Relaxed crystal structures

VO2F (P3121), relaxed in HSE06:
{"group": "P3_121", "cell": {"a": 5.227, "c": 6.337}, "sites": [["V", "3a", 0.3726, 0, "1/3"], ["F", "3b", 0.8464, 0, "5/6"], ["O", "6c", 0.6455, 0.149, 0.503]]}

Tm2V2O7 (Fd-3m), relaxed in HSE06:
{"group": "Fd-3m", "origin": 2, "cell": {"a": 9.878}, "sites": [["V", "16c", 0, 0, 0], ["Tm", "16d", 0.5, 0.5, 0.5], ["O", "48f", 0.3312, 0.125, 0.125], ["O", "8b", 0.375, 0.375, 0.375]]}

HfVO3 (R-3), relaxed in HSE06:
{"group": "R-3", "cell": {"a": 5.35, "c": 14.314}, "sites": [["V", "6c", 0, 0, 0.3482], ["Hf", "6c", 0, 0, 0.1446], ["O", "18f", 0.3047, 0.0118, 0.2475]]}
